Relaxed structures from a DFT study of the reaction SiH4(g) → SiH3* + H* (dissociative adsorption) at two neighbouring atoms of a step's edge (bare Si and bare Si) on otherwise H-covered Si(001)-2×1 with unrebonded SB steps

They can include metastable forms and reference structures, such as a clean host or a free molecule. Learned potentials proposed many of the starting structures, and made any amorphous part.

A slab (H102Si205), relaxed in r2SCAN+rVV10 with the first 128 atoms held:
307
Lattice="15.3748 0 0 0 30.7495 0 0 0 25" pbc="T T F"
H 1.922 0.789 6
H 5.766 0.789 6
H 9.609 0.789 6
H 13.453 0.789 6
H 1.922 3.055 6
H 5.766 3.055 6
H 9.609 3.055 6
H 13.453 3.055 6
H 1.922 4.633 6
H 5.766 4.633 6
H 9.609 4.633 6
H 13.453 4.633 6
H 1.922 6.899 6
H 5.766 6.899 6
H 9.609 6.899 6
H 13.453 6.899 6
H 1.922 8.476 6
H 5.766 8.476 6
H 9.609 8.476 6
H 13.453 8.476 6
H 1.922 10.742 6
H 5.766 10.742 6
H 9.609 10.742 6
H 13.453 10.742 6
H 1.922 12.32 6
H 5.766 12.32 6
H 9.609 12.32 6
H 13.453 12.32 6
H 1.922 14.586 6
H 5.766 14.586 6
H 9.609 14.586 6
H 13.453 14.586 6
H 1.922 16.164 6
H 5.766 16.164 6
H 9.609 16.164 6
H 13.453 16.164 6
H 1.922 18.43 6
H 5.766 18.43 6
H 9.609 18.43 6
H 13.453 18.43 6
H 1.922 20.007 6
H 5.766 20.007 6
H 9.609 20.007 6
H 13.453 20.007 6
H 1.922 22.273 6
H 5.766 22.273 6
H 9.609 22.273 6
H 13.453 22.273 6
H 1.922 23.851 6
H 5.766 23.851 6
H 9.609 23.851 6
H 13.453 23.851 6
H 1.922 26.117 6
H 5.766 26.117 6
H 9.609 26.117 6
H 13.453 26.117 6
H 1.922 27.695 6
H 5.766 27.695 6
H 9.609 27.695 6
H 13.453 27.695 6
H 1.922 29.961 6
H 5.766 29.961 6
H 9.609 29.961 6
H 13.453 29.961 6
Si 1.922 1.922 6.968
Si 5.766 1.922 6.968
Si 9.609 1.922 6.968
Si 13.453 1.922 6.968
Si 1.922 5.766 6.968
Si 5.766 5.766 6.968
Si 9.609 5.766 6.968
Si 13.453 5.766 6.968
Si 1.922 9.609 6.968
Si 5.766 9.609 6.968
Si 9.609 9.609 6.968
Si 13.453 9.609 6.968
Si 1.922 13.453 6.968
Si 5.766 13.453 6.968
Si 9.609 13.453 6.968
Si 13.453 13.453 6.968
Si 1.922 17.297 6.968
Si 5.766 17.297 6.968
Si 9.609 17.297 6.968
Si 13.453 17.297 6.968
Si 1.922 21.14 6.968
Si 5.766 21.14 6.968
Si 9.609 21.14 6.968
Si 13.453 21.14 6.968
Si 1.922 24.984 6.968
Si 5.766 24.984 6.968
Si 9.609 24.984 6.968
Si 13.453 24.984 6.968
Si 1.922 28.828 6.968
Si 5.766 28.828 6.968
Si 9.609 28.828 6.968
Si 13.453 28.828 6.968
Si 0 1.922 8.327
Si 3.844 1.922 8.327
Si 7.687 1.922 8.327
Si 11.531 1.922 8.327
Si 0 5.766 8.327
Si 3.844 5.766 8.327
Si 7.687 5.766 8.327
Si 11.531 5.766 8.327
Si 0 9.609 8.327
Si 3.844 9.609 8.327
Si 7.687 9.609 8.327
Si 11.531 9.609 8.327
Si 0 13.453 8.327
Si 3.844 13.453 8.327
Si 7.687 13.453 8.327
Si 11.531 13.453 8.327
Si 0 17.297 8.327
Si 3.844 17.297 8.327
Si 7.687 17.297 8.327
Si 11.531 17.297 8.327
Si 0 21.14 8.327
Si 3.844 21.14 8.327
Si 7.687 21.14 8.327
Si 11.531 21.14 8.327
Si 0 24.984 8.327
Si 3.844 24.984 8.327
Si 7.687 24.984 8.327
Si 11.531 24.984 8.327
Si 0 28.828 8.327
Si 3.844 28.828 8.327
Si 7.687 28.828 8.327
Si 11.531 28.828 8.327
Si 0 0.001 9.624
Si 3.844 0.002 9.624
Si 7.687 0.002 9.624
Si 11.531 0.002 9.624
Si 0.008 7.684 9.621
Si 3.849 7.686 9.624
Si 7.689 7.687 9.625
Si 11.529 7.686 9.625
Si 0.003 3.843 9.744
Si 3.844 3.843 9.745
Si 7.688 3.843 9.744
Si 11.531 3.843 9.745
Si 3.874 11.516 9.719
Si 7.664 11.51 9.717
Si 11.538 11.517 9.712
Si 15.369 11.514 9.712
Si 3.874 15.37 9.691
Si 7.651 15.374 9.686
Si 11.544 15.37 9.685
Si 15.359 15.367 9.691
Si 3.878 19.219 9.681
Si 7.648 19.22 9.679
Si 11.562 19.218 9.683
Si 15.342 19.219 9.681
Si 3.863 23.065 9.686
Si 7.666 23.066 9.686
Si 11.55 23.065 9.687
Si 15.354 23.065 9.687
Si 3.861 26.923 9.714
Si 7.67 26.924 9.714
Si 11.548 26.923 9.715
Si 15.358 26.923 9.715
Si 1.922 0.02 10.932
Si 5.766 0.007 10.932
Si 9.609 0.022 10.932
Si 13.453 0.004 10.932
Si 1.927 7.666 10.933
Si 5.769 7.686 10.936
Si 9.609 7.677 10.938
Si 13.459 7.668 10.921
Si 9.603 19.227 10.949
Si 1.928 15.325 10.996
Si 9.601 15.343 10.984
Si 1.922 19.217 10.953
Si 1.921 23.108 10.994
Si 9.607 23.112 10.995
Si 13.455 3.838 11.148
Si 1.931 11.445 11.053
Si 9.605 11.461 11.055
Si 13.453 11.494 11.119
Si 5.767 15.358 11.124
Si 13.441 15.387 11.104
Si 5.763 19.216 11.124
Si 13.454 19.218 11.121
Si 13.452 23.05 11.1
Si 5.764 23.051 11.1
Si 5.765 26.919 11.14
Si 13.453 26.918 11.14
Si 1.922 26.993 11.052
Si 9.609 26.995 11.052
Si 1.924 3.843 11.153
Si 5.766 3.844 11.151
Si 9.609 3.844 11.151
Si 5.771 11.542 11.161
Si 1.945 13.382 12.339
Si 9.435 13.401 12.335
Si 1.925 17.285 12.268
Si 9.588 17.298 12.26
Si 1.921 21.149 12.268
Si 9.605 21.154 12.268
Si 1.921 25.054 12.334
Si 9.608 25.057 12.335
Si 1.922 1.83 12.416
Si 5.766 1.826 12.411
Si 9.609 1.832 12.416
Si 13.454 1.823 12.411
Si 1.928 5.855 12.416
Si 5.769 5.863 12.41
Si 9.605 5.857 12.412
Si 13.46 5.854 12.406
Si 1.931 9.488 12.399
Si 5.772 9.512 12.406
Si 9.602 9.504 12.41
Si 13.467 9.488 12.391
Si 1.922 28.949 12.399
Si 5.766 28.935 12.407
Si 13.453 28.933 12.408
Si 9.609 28.95 12.399
Si 13.489 13.439 12.491
Si 5.769 17.29 12.514
Si 13.457 17.296 12.525
Si 5.764 21.141 12.519
Si 13.452 21.14 12.523
Si 5.764 24.956 12.495
Si 13.452 24.954 12.496
Si 5.866 13.477 12.563
Si 11.39 13.694 13.546
Si 0 1.209 13.629
Si 3.845 1.21 13.628
Si 7.687 1.211 13.628
Si 11.532 1.21 13.628
Si 0.004 6.473 13.627
Si 3.849 6.479 13.629
Si 7.687 6.48 13.631
Si 11.535 6.463 13.617
Si 0.009 8.884 13.619
Si 3.853 8.89 13.624
Si 7.684 8.894 13.634
Si 11.543 8.87 13.592
Si 0.001 29.547 13.624
Si 3.844 29.548 13.624
Si 7.688 29.549 13.624
Si 11.53 29.548 13.624
Si 11.412 17.331 13.735
Si 0.097 13.477 13.787
Si 3.814 13.474 13.76
Si 0.115 17.296 13.763
Si 3.738 17.295 13.758
Si 7.789 17.275 13.769
Si 0.11 21.138 13.761
Si 3.733 21.138 13.76
Si 7.794 21.137 13.762
Si 11.417 21.145 13.759
Si 0.07 24.956 13.768
Si 3.772 24.956 13.769
Si 7.757 24.958 13.769
Si 11.459 24.959 13.768
Si 7.776 13.2 13.975
H 11.024 12.233 14.519
H 3.755 12.268 14.646
H 0.086 26.172 14.641
H 3.755 26.173 14.64
H 7.772 26.176 14.64
H 11.445 26.177 14.639
H 0.099 12.255 14.653
Si 8.339 15.302 14.934
H 3.847 1.738 15.025
H 7.684 1.739 15.025
H 11.535 1.739 15.025
H 15.371 1.738 15.025
H 3.849 5.949 15.025
H 7.688 5.941 15.024
H 15.372 5.947 15.024
H 11.54 5.956 15.022
H 3.837 9.417 15.02
H 7.686 9.41 15.033
H 11.592 9.381 14.997
H 15.373 9.419 15.014
Si 0.731 15.392 15.004
Si 3.144 15.378 14.988
Si 10.749 15.442 14.971
Si 0.72 19.218 14.98
Si 3.128 19.215 14.977
Si 8.391 19.207 14.974
Si 10.798 19.231 14.981
Si 0.716 23.048 14.996
Si 3.127 23.048 14.995
Si 8.4 23.049 14.995
Si 10.811 23.053 14.996
H 0.008 29.018 15.019
H 3.836 29.018 15.019
H 7.696 29.02 15.019
H 11.523 29.019 15.019
H 9.738 10.707 15.953
Si 10.612 11.89 15.999
H 11.399 15.357 16.312
H 0.189 15.404 16.395
H 3.669 15.409 16.385
H 7.902 15.429 16.36
H 0.182 19.217 16.372
H 3.662 19.218 16.371
H 7.865 19.223 16.372
H 11.347 19.215 16.37
H 0.18 23.03 16.389
H 3.662 23.03 16.388
H 7.866 23.034 16.388
H 11.348 23.033 16.388
H 11.936 11.613 16.6
H 9.983 13.076 16.607

A slab (H102Si205, net moment 2 μB), relaxed in r2SCAN+rVV10 with the first 128 atoms held:
307
Lattice="15.3748 0 0 0 30.7495 0 0 0 25" pbc="T T F"
H 1.922 0.789 6
H 5.766 0.789 6
H 9.609 0.789 6
H 13.453 0.789 6
H 1.922 3.055 6
H 5.766 3.055 6
H 9.609 3.055 6
H 13.453 3.055 6
H 1.922 4.633 6
H 5.766 4.633 6
H 9.609 4.633 6
H 13.453 4.633 6
H 1.922 6.899 6
H 5.766 6.899 6
H 9.609 6.899 6
H 13.453 6.899 6
H 1.922 8.476 6
H 5.766 8.476 6
H 9.609 8.476 6
H 13.453 8.476 6
H 1.922 10.742 6
H 5.766 10.742 6
H 9.609 10.742 6
H 13.453 10.742 6
H 1.922 12.32 6
H 5.766 12.32 6
H 9.609 12.32 6
H 13.453 12.32 6
H 1.922 14.586 6
H 5.766 14.586 6
H 9.609 14.586 6
H 13.453 14.586 6
H 1.922 16.164 6
H 5.766 16.164 6
H 9.609 16.164 6
H 13.453 16.164 6
H 1.922 18.43 6
H 5.766 18.43 6
H 9.609 18.43 6
H 13.453 18.43 6
H 1.922 20.007 6
H 5.766 20.007 6
H 9.609 20.007 6
H 13.453 20.007 6
H 1.922 22.273 6
H 5.766 22.273 6
H 9.609 22.273 6
H 13.453 22.273 6
H 1.922 23.851 6
H 5.766 23.851 6
H 9.609 23.851 6
H 13.453 23.851 6
H 1.922 26.117 6
H 5.766 26.117 6
H 9.609 26.117 6
H 13.453 26.117 6
H 1.922 27.695 6
H 5.766 27.695 6
H 9.609 27.695 6
H 13.453 27.695 6
H 1.922 29.961 6
H 5.766 29.961 6
H 9.609 29.961 6
H 13.453 29.961 6
Si 1.922 1.922 6.968
Si 5.766 1.922 6.968
Si 9.609 1.922 6.968
Si 13.453 1.922 6.968
Si 1.922 5.766 6.968
Si 5.766 5.766 6.968
Si 9.609 5.766 6.968
Si 13.453 5.766 6.968
Si 1.922 9.609 6.968
Si 5.766 9.609 6.968
Si 9.609 9.609 6.968
Si 13.453 9.609 6.968
Si 1.922 13.453 6.968
Si 5.766 13.453 6.968
Si 9.609 13.453 6.968
Si 13.453 13.453 6.968
Si 1.922 17.297 6.968
Si 5.766 17.297 6.968
Si 9.609 17.297 6.968
Si 13.453 17.297 6.968
Si 1.922 21.14 6.968
Si 5.766 21.14 6.968
Si 9.609 21.14 6.968
Si 13.453 21.14 6.968
Si 1.922 24.984 6.968
Si 5.766 24.984 6.968
Si 9.609 24.984 6.968
Si 13.453 24.984 6.968
Si 1.922 28.828 6.968
Si 5.766 28.828 6.968
Si 9.609 28.828 6.968
Si 13.453 28.828 6.968
Si 0 1.922 8.327
Si 3.844 1.922 8.327
Si 7.687 1.922 8.327
Si 11.531 1.922 8.327
Si 0 5.766 8.327
Si 3.844 5.766 8.327
Si 7.687 5.766 8.327
Si 11.531 5.766 8.327
Si 0 9.609 8.327
Si 3.844 9.609 8.327
Si 7.687 9.609 8.327
Si 11.531 9.609 8.327
Si 0 13.453 8.327
Si 3.844 13.453 8.327
Si 7.687 13.453 8.327
Si 11.531 13.453 8.327
Si 0 17.297 8.327
Si 3.844 17.297 8.327
Si 7.687 17.297 8.327
Si 11.531 17.297 8.327
Si 0 21.14 8.327
Si 3.844 21.14 8.327
Si 7.687 21.14 8.327
Si 11.531 21.14 8.327
Si 0 24.984 8.327
Si 3.844 24.984 8.327
Si 7.687 24.984 8.327
Si 11.531 24.984 8.327
Si 0 28.828 8.327
Si 3.844 28.828 8.327
Si 7.687 28.828 8.327
Si 11.531 28.828 8.327
Si 0 0.002 9.624
Si 3.844 0.002 9.624
Si 7.687 0.002 9.624
Si 11.531 0.002 9.624
Si 0 7.685 9.624
Si 3.843 7.685 9.624
Si 7.689 7.686 9.625
Si 11.53 7.686 9.625
Si 0.001 3.843 9.745
Si 3.842 3.843 9.745
Si 7.688 3.843 9.745
Si 11.531 3.843 9.745
Si 3.861 11.514 9.715
Si 7.673 11.514 9.716
Si 11.546 11.513 9.716
Si 15.357 11.514 9.715
Si 3.862 15.374 9.684
Si 7.665 15.371 9.686
Si 11.555 15.371 9.686
Si 15.357 15.373 9.684
Si 3.878 19.218 9.683
Si 7.655 19.217 9.684
Si 11.565 19.217 9.684
Si 15.34 19.218 9.683
Si 3.864 23.065 9.686
Si 7.667 23.065 9.686
Si 11.552 23.065 9.686
Si 15.355 23.065 9.686
Si 3.861 26.923 9.714
Si 7.67 26.923 9.714
Si 11.548 26.923 9.714
Si 15.358 26.923 9.714
Si 1.922 0.021 10.932
Si 5.766 0.005 10.932
Si 9.609 0.02 10.932
Si 13.453 0.006 10.932
Si 1.921 7.666 10.932
Si 5.765 7.678 10.931
Si 9.609 7.667 10.936
Si 13.453 7.679 10.932
Si 1.922 15.328 10.993
Si 9.611 15.324 10.988
Si 1.922 19.218 10.953
Si 9.61 19.211 10.958
Si 1.922 23.109 10.994
Si 9.609 23.108 10.993
Si 5.765 3.841 11.15
Si 1.921 11.444 11.053
Si 9.609 11.44 11.058
Si 5.767 11.514 11.14
Si 13.451 11.516 11.141
Si 5.763 15.385 11.099
Si 13.456 15.385 11.099
Si 5.766 19.216 11.127
Si 13.452 19.215 11.127
Si 5.765 23.05 11.099
Si 13.453 23.051 11.1
Si 5.765 26.918 11.14
Si 13.453 26.919 11.14
Si 1.922 26.993 11.052
Si 9.609 26.993 11.052
Si 1.922 3.843 11.153
Si 9.61 3.842 11.153
Si 13.453 3.843 11.151
Si 1.921 13.384 12.334
Si 9.614 13.377 12.342
Si 1.922 17.286 12.268
Si 9.611 17.274 12.274
Si 1.922 21.15 12.268
Si 9.61 21.149 12.267
Si 1.922 25.054 12.334
Si 9.609 25.053 12.333
Si 1.922 1.831 12.416
Si 5.765 1.824 12.411
Si 9.609 1.83 12.416
Si 13.453 1.825 12.411
Si 1.921 5.856 12.416
Si 5.764 5.859 12.409
Si 9.61 5.854 12.416
Si 13.453 5.861 12.411
Si 1.921 9.487 12.4
Si 5.764 9.498 12.406
Si 9.609 9.487 12.408
Si 13.452 9.5 12.406
Si 1.922 28.949 12.399
Si 5.765 28.934 12.408
Si 9.609 28.948 12.399
Si 13.453 28.934 12.407
Si 5.758 13.474 12.498
Si 13.456 13.475 12.5
Si 5.767 17.291 12.526
Si 13.451 17.29 12.526
Si 5.766 21.142 12.522
Si 13.453 21.142 12.522
Si 5.765 24.955 12.495
Si 13.453 24.955 12.495
Si -0.001 1.21 13.629
Si 3.844 1.21 13.629
Si 7.687 1.209 13.628
Si 11.532 1.209 13.628
Si -0.001 6.476 13.628
Si 3.844 6.476 13.628
Si 7.685 6.471 13.626
Si 11.533 6.476 13.629
Si -0.001 8.888 13.624
Si 3.843 8.887 13.624
Si 7.683 8.882 13.623
Si 11.534 8.888 13.628
Si 0 29.548 13.624
Si 3.843 29.548 13.624
Si 7.688 29.547 13.624
Si 11.531 29.547 13.624
Si 7.758 13.546 13.729
Si 11.463 13.53 13.742
Si 0.073 13.478 13.772
Si 3.769 13.478 13.774
Si 0.111 17.297 13.762
Si 3.733 17.297 13.762
Si 7.8 17.3 13.766
Si 11.419 17.296 13.769
Si 0.111 21.139 13.761
Si 3.733 21.139 13.761
Si 7.799 21.144 13.76
Si 11.42 21.144 13.76
Si 0.071 24.956 13.768
Si 3.773 24.957 13.768
Si 7.758 24.959 13.767
Si 11.46 24.96 13.767
H 0.095 12.262 14.644
H 3.748 12.261 14.644
H 0.087 26.174 14.64
H 3.756 26.174 14.64
H 7.776 26.179 14.635
H 11.443 26.18 14.635
H 3.847 1.738 15.025
H 7.684 1.738 15.025
H 11.534 1.738 15.025
H 15.371 1.738 15.025
H 3.847 5.947 15.024
H 7.681 5.944 15.023
H 11.536 5.945 15.025
H 15.372 5.947 15.025
H 0.006 9.417 15.019
H 3.837 9.417 15.019
H 7.673 9.397 15.023
H 11.537 9.413 15.025
Si 0.716 15.387 14.998
Si 3.127 15.388 14.999
Si 8.407 15.391 15.016
Si 10.813 15.386 15.016
Si 0.718 19.218 14.979
Si 3.126 19.218 14.979
Si 8.407 19.226 14.979
Si 10.814 19.225 14.979
Si 0.716 23.049 14.996
Si 3.127 23.049 14.996
Si 8.404 23.053 14.996
Si 10.815 23.054 14.996
H 0.008 29.018 15.019
H 3.836 29.018 15.019
H 7.695 29.018 15.019
H 11.523 29.018 15.019
H 9.6 11.305 15.333
H 0.179 15.406 16.391
H 3.664 15.408 16.391
H 7.852 15.409 16.4
H 11.359 15.41 16.404
H 0.182 19.219 16.372
H 3.662 19.219 16.372
H 7.87 19.226 16.372
H 11.35 19.227 16.372
H 0.18 23.031 16.389
H 3.663 23.031 16.389
H 7.867 23.033 16.388
H 11.352 23.033 16.388
Si 9.139 11.638 16.702
H 7.659 11.607 16.761
H 9.618 12.996 17.061
H 9.698 10.652 17.66

A slab (H102Si205, net moment 2 μB), relaxed in r2SCAN+rVV10 with the first 128 atoms held:
307
Lattice="15.3748 0 0 0 30.7495 0 0 0 25" pbc="T T F"
H 1.922 0.789 6
H 5.766 0.789 6
H 9.609 0.789 6
H 13.453 0.789 6
H 1.922 3.055 6
H 5.766 3.055 6
H 9.609 3.055 6
H 13.453 3.055 6
H 1.922 4.633 6
H 5.766 4.633 6
H 9.609 4.633 6
H 13.453 4.633 6
H 1.922 6.899 6
H 5.766 6.899 6
H 9.609 6.899 6
H 13.453 6.899 6
H 1.922 8.476 6
H 5.766 8.476 6
H 9.609 8.476 6
H 13.453 8.476 6
H 1.922 10.742 6
H 5.766 10.742 6
H 9.609 10.742 6
H 13.453 10.742 6
H 1.922 12.32 6
H 5.766 12.32 6
H 9.609 12.32 6
H 13.453 12.32 6
H 1.922 14.586 6
H 5.766 14.586 6
H 9.609 14.586 6
H 13.453 14.586 6
H 1.922 16.164 6
H 5.766 16.164 6
H 9.609 16.164 6
H 13.453 16.164 6
H 1.922 18.43 6
H 5.766 18.43 6
H 9.609 18.43 6
H 13.453 18.43 6
H 1.922 20.007 6
H 5.766 20.007 6
H 9.609 20.007 6
H 13.453 20.007 6
H 1.922 22.273 6
H 5.766 22.273 6
H 9.609 22.273 6
H 13.453 22.273 6
H 1.922 23.851 6
H 5.766 23.851 6
H 9.609 23.851 6
H 13.453 23.851 6
H 1.922 26.117 6
H 5.766 26.117 6
H 9.609 26.117 6
H 13.453 26.117 6
H 1.922 27.695 6
H 5.766 27.695 6
H 9.609 27.695 6
H 13.453 27.695 6
H 1.922 29.961 6
H 5.766 29.961 6
H 9.609 29.961 6
H 13.453 29.961 6
Si 1.922 1.922 6.968
Si 5.766 1.922 6.968
Si 9.609 1.922 6.968
Si 13.453 1.922 6.968
Si 1.922 5.766 6.968
Si 5.766 5.766 6.968
Si 9.609 5.766 6.968
Si 13.453 5.766 6.968
Si 1.922 9.609 6.968
Si 5.766 9.609 6.968
Si 9.609 9.609 6.968
Si 13.453 9.609 6.968
Si 1.922 13.453 6.968
Si 5.766 13.453 6.968
Si 9.609 13.453 6.968
Si 13.453 13.453 6.968
Si 1.922 17.297 6.968
Si 5.766 17.297 6.968
Si 9.609 17.297 6.968
Si 13.453 17.297 6.968
Si 1.922 21.14 6.968
Si 5.766 21.14 6.968
Si 9.609 21.14 6.968
Si 13.453 21.14 6.968
Si 1.922 24.984 6.968
Si 5.766 24.984 6.968
Si 9.609 24.984 6.968
Si 13.453 24.984 6.968
Si 1.922 28.828 6.968
Si 5.766 28.828 6.968
Si 9.609 28.828 6.968
Si 13.453 28.828 6.968
Si 0 1.922 8.327
Si 3.844 1.922 8.327
Si 7.687 1.922 8.327
Si 11.531 1.922 8.327
Si 0 5.766 8.327
Si 3.844 5.766 8.327
Si 7.687 5.766 8.327
Si 11.531 5.766 8.327
Si 0 9.609 8.327
Si 3.844 9.609 8.327
Si 7.687 9.609 8.327
Si 11.531 9.609 8.327
Si 0 13.453 8.327
Si 3.844 13.453 8.327
Si 7.687 13.453 8.327
Si 11.531 13.453 8.327
Si 0 17.297 8.327
Si 3.844 17.297 8.327
Si 7.687 17.297 8.327
Si 11.531 17.297 8.327
Si 0 21.14 8.327
Si 3.844 21.14 8.327
Si 7.687 21.14 8.327
Si 11.531 21.14 8.327
Si 0 24.984 8.327
Si 3.844 24.984 8.327
Si 7.687 24.984 8.327
Si 11.531 24.984 8.327
Si 0 28.828 8.327
Si 3.844 28.828 8.327
Si 7.687 28.828 8.327
Si 11.531 28.828 8.327
Si 0 0.002 9.624
Si 3.844 0.002 9.624
Si 7.688 0.002 9.624
Si 11.531 0.002 9.624
Si 0.001 7.685 9.624
Si 3.843 7.685 9.624
Si 7.689 7.686 9.625
Si 11.53 7.686 9.625
Si 0.001 3.843 9.745
Si 3.843 3.843 9.745
Si 7.688 3.844 9.745
Si 11.53 3.844 9.745
Si 3.861 11.514 9.715
Si 7.672 11.514 9.716
Si 11.546 11.514 9.716
Si 15.358 11.514 9.715
Si 3.861 15.372 9.684
Si 7.664 15.37 9.686
Si 11.554 15.37 9.686
Si 15.357 15.372 9.684
Si 3.878 19.218 9.683
Si 7.654 19.217 9.683
Si 11.565 19.217 9.683
Si 15.34 19.218 9.683
Si 3.864 23.065 9.686
Si 7.667 23.065 9.686
Si 11.551 23.065 9.686
Si 15.355 23.065 9.686
Si 3.861 26.923 9.714
Si 7.67 26.923 9.714
Si 11.548 26.923 9.714
Si 15.358 26.923 9.714
Si 1.922 0.021 10.932
Si 5.766 0.006 10.932
Si 9.609 0.02 10.932
Si 13.453 0.006 10.932
Si 1.922 7.666 10.932
Si 5.765 7.679 10.931
Si 9.61 7.668 10.936
Si 13.454 7.679 10.931
Si 1.922 15.328 10.994
Si 9.609 15.326 10.989
Si 1.922 19.218 10.954
Si 9.609 19.214 10.956
Si 1.922 23.109 10.995
Si 9.609 23.108 10.994
Si 1.922 11.443 11.053
Si 9.609 11.441 11.057
Si 5.767 11.515 11.14
Si 13.452 11.515 11.14
Si 5.762 15.386 11.099
Si 13.456 15.386 11.099
Si 5.766 19.216 11.126
Si 13.452 19.216 11.126
Si 5.765 23.051 11.1
Si 13.453 23.051 11.1
Si 5.765 26.919 11.14
Si 13.453 26.919 11.14
Si 1.922 26.994 11.052
Si 9.609 26.993 11.052
Si 1.922 3.843 11.153
Si 5.765 3.843 11.151
Si 9.609 3.843 11.154
Si 13.453 3.843 11.151
Si 1.922 13.383 12.334
Si 9.608 13.375 12.346
Si 1.922 17.286 12.269
Si 9.609 17.278 12.27
Si 1.922 21.15 12.268
Si 9.609 21.149 12.267
Si 1.922 25.054 12.334
Si 9.609 25.054 12.333
Si 1.922 1.831 12.416
Si 5.766 1.825 12.411
Si 9.609 1.831 12.416
Si 13.453 1.825 12.411
Si 1.922 5.856 12.416
Si 5.765 5.861 12.41
Si 9.61 5.855 12.417
Si 13.454 5.861 12.41
Si 1.923 9.487 12.399
Si 5.765 9.5 12.405
Si 9.61 9.488 12.407
Si 13.455 9.5 12.405
Si 1.922 28.949 12.399
Si 5.766 28.934 12.407
Si 9.609 28.949 12.399
Si 13.453 28.934 12.408
Si 5.76 13.476 12.498
Si 13.458 13.476 12.498
Si 5.766 17.291 12.525
Si 13.452 17.291 12.525
Si 5.765 21.142 12.522
Si 13.453 21.142 12.522
Si 5.765 24.956 12.496
Si 13.453 24.955 12.496
Si -0.001 1.21 13.629
Si 3.845 1.21 13.629
Si 7.687 1.21 13.628
Si 11.532 1.21 13.628
Si 0 6.476 13.628
Si 3.845 6.476 13.628
Si 7.686 6.475 13.628
Si 11.533 6.476 13.628
Si 0.001 8.887 13.623
Si 3.844 8.888 13.624
Si 7.684 8.887 13.624
Si 11.535 8.888 13.624
Si 0.001 29.548 13.624
Si 3.843 29.548 13.624
Si 7.688 29.548 13.624
Si 11.531 29.548 13.624
Si 7.754 13.534 13.74
Si 11.463 13.535 13.739
Si 0.074 13.479 13.773
Si 3.769 13.479 13.773
Si 0.111 17.297 13.763
Si 3.732 17.297 13.762
Si 7.799 17.301 13.763
Si 11.419 17.3 13.764
Si 0.111 21.139 13.761
Si 3.733 21.139 13.761
Si 7.798 21.143 13.76
Si 11.42 21.143 13.76
Si 0.071 24.957 13.768
Si 3.773 24.957 13.768
Si 7.758 24.959 13.768
Si 11.46 24.959 13.768
H 0.093 12.261 14.643
H 3.75 12.261 14.643
H 0.087 26.174 14.64
H 3.756 26.174 14.64
H 7.775 26.178 14.637
H 11.443 26.178 14.637
H 3.847 1.738 15.025
H 7.684 1.738 15.025
H 11.534 1.738 15.025
H 15.371 1.738 15.025
H 3.847 5.948 15.025
H 7.682 5.948 15.025
H 11.537 5.948 15.025
H 15.372 5.948 15.025
H 0.011 9.417 15.018
H 3.838 9.418 15.019
H 7.677 9.41 15.021
H 11.542 9.412 15.022
Si 0.716 15.388 14.999
Si 3.127 15.388 14.999
Si 8.405 15.392 15.01
Si 10.81 15.391 15.012
Si 0.718 19.219 14.98
Si 3.125 19.218 14.98
Si 8.406 19.224 14.979
Si 10.812 19.224 14.98
Si 0.716 23.049 14.996
Si 3.127 23.049 14.996
Si 8.404 23.053 14.996
Si 10.815 23.053 14.996
H 0.008 29.018 15.019
H 3.836 29.018 15.019
H 7.695 29.018 15.019
H 11.523 29.018 15.019
H 9.638 11.335 15.321
H 0.179 15.406 16.391
H 3.664 15.406 16.391
H 7.856 15.42 16.397
H 11.358 15.418 16.399
H 0.181 19.219 16.373
H 3.662 19.219 16.373
H 7.868 19.223 16.372
H 11.35 19.223 16.373
H 0.18 23.031 16.389
H 3.663 23.031 16.389
H 7.867 23.033 16.388
H 11.351 23.032 16.388
Si 9.526 11.656 16.763
H 9.549 13.129 16.942
H 8.253 11.116 17.297
H 10.67 11.06 17.495
